Relaxed surfaces of CsLiBa2TiNb2O10 (C2/m)

Miller indices refer to the conventional cell with roughly a = 5.7 Å, b = 5.7 Å, c = 28.9 Å, beta = 90.1°. A slab's termination, or an adsorbate's site, needn't be the most stable one. Unless it was free, the lattice is the bulk crystal's, which may come from another functional.

A (001) slab (4 Ba, 2 Cs, 2 Li, 4 Nb, 20 O and 2 Ti atoms), relaxed in r2SCAN:
34
Lattice="4.0592 0 0 -0.011 4.0591 0 0 0 42.3193" pbc="T T F"
Cs 1.049 3.002 8.183
O 3.115 0.941 8.805
Nb 3.033 1.024 10.634
O 1.102 0.931 10.786
O 3.12 2.955 10.786
O 3.135 0.922 12.793
Ba 1.033 3.018 12.803
O 1.148 0.934 14.766
Ti 3.001 1.055 14.763
O 3.117 2.908 14.766
O 3.139 0.918 16.742
Ba 1.028 3.023 16.749
O 1.105 0.935 18.741
O 3.116 2.952 18.741
Nb 3.012 1.044 18.872
O 3.14 0.917 20.709
Li 1.077 0.886 21.16
Li 3.165 2.98 21.16
O 1.102 2.949 21.611
Nb 1.23 2.821 23.447
O 1.126 0.914 23.579
O 3.138 2.93 23.579
Ba 3.214 0.843 25.57
O 1.104 2.948 25.577
O 1.125 0.957 27.554
Ti 1.241 2.81 27.556
O 3.094 2.932 27.554
Ba 3.209 0.848 29.516
O 1.108 2.944 29.527
O 1.122 0.911 31.533
O 3.141 2.934 31.533
Nb 1.21 2.842 31.685
O 1.127 2.924 33.514
Cs 3.193 0.864 34.136

A (110) slab (12 Ba, 6 Cs, 6 Li, 12 Nb, 60 O and 6 Ti atoms), relaxed in r2SCAN with the first 34 atoms held:
102
Lattice="4.0592 0 0 -0.097 28.8035 0 0 0 26.6463" pbc="T T F"
Ba 3.008 24.41 12.249
Li 0.969 0.017 12.277
O 3.032 0.467 12.305
O 0.997 2.434 12.321
O 3.032 4.434 12.293
O 1.04 6.409 12.304
O 3.027 8.383 12.284
O 0.993 10.389 12.291
O 3.008 12.371 12.29
Cs 2.986 15.851 12.3
O 0.922 18.449 12.336
Ba 3.003 20.463 12.267
O 0.925 26.403 12.312
Nb 2.907 2.305 12.424
Ti 2.895 6.413 12.422
Nb 2.927 10.54 12.376
O 0.921 22.428 12.369
Ti 1.034 22.432 14.224
Nb 1.022 26.54 14.222
O 3.004 2.441 14.334
O 3.008 6.416 14.277
O 3.008 10.396 14.311
Cs 0.944 12.994 14.346
Nb 1.002 18.305 14.27
O 2.889 22.435 14.342
O 2.933 26.41 14.325
O 0.897 28.377 14.341
Li 3.057 0.024 14.37
Ba 0.921 4.435 14.397
Ba 0.926 8.381 14.379
O 0.921 16.473 14.357
O 2.936 18.455 14.355
O 0.902 20.461 14.363
O 0.898 24.41 14.354
O 3.081 11.993 7.795
Cs 2.99 16.173 7.94
O 3.088 0.659 8.016
O 3.1 8.263 8.126
Li 0.997 0.35 8.235
O 1.034 2.442 8.249
O 3.103 4.404 8.184
O 1.112 6.339 8.329
O 1.033 10.167 8.299
O 0.934 18.547 8.292
O 0.929 22.425 8.294
Ba 3.002 24.494 8.294
O 0.944 26.22 8.33
Nb 2.924 2.462 8.438
Ti 2.89 6.393 8.41
Nb 2.92 10.289 8.355
Ba 2.998 20.466 8.36
Cs 0.938 12.841 9.952
O 0.936 16.428 10.109
Ti 1.013 22.454 10.141
Nb 0.991 26.586 10.133
Nb 0.971 18.274 10.162
O 2.928 22.423 10.228
O 0.927 28.433 10.192
Li 3.071 0.108 10.274
O 3.021 2.415 10.302
Ba 0.936 4.47 10.322
O 3.03 6.388 10.252
Ba 0.933 8.322 10.307
O 3.028 10.38 10.253
O 2.96 18.455 10.269
O 0.923 20.463 10.269
O 0.923 24.364 10.297
O 2.961 26.386 10.267
O 3.007 4.48 16.349
Ba 2.997 20.522 16.339
Ba 2.993 24.374 16.324
O 0.908 26.429 16.344
O 0.969 2.458 16.38
O 1.001 6.421 16.419
O 3.006 8.382 16.377
O 0.969 10.389 16.378
O 0.901 18.465 16.393
O 0.899 22.456 16.394
Li 0.858 28.736 16.373
O 3.003 0.411 16.454
Nb 2.938 2.259 16.513
Ti 2.916 6.391 16.505
Nb 2.959 10.571 16.484
O 2.993 12.416 16.537
Cs 2.991 16.003 16.694
Ti 1.039 22.451 18.237
Nb 1.005 26.383 18.208
O 2.985 2.625 18.316
Ba 0.931 8.378 18.286
Nb 1.01 18.555 18.291
O 2.896 18.677 18.347
O 2.817 22.505 18.318
Ba 0.927 4.35 18.353
O 3.001 6.419 18.352
O 2.995 10.298 18.355
O 2.896 26.402 18.397
Li 2.933 28.494 18.411
O 0.829 20.581 18.52
O 0.827 24.441 18.462
O 0.841 28.186 18.63
Cs 0.94 12.671 18.707
O 0.848 16.851 18.851
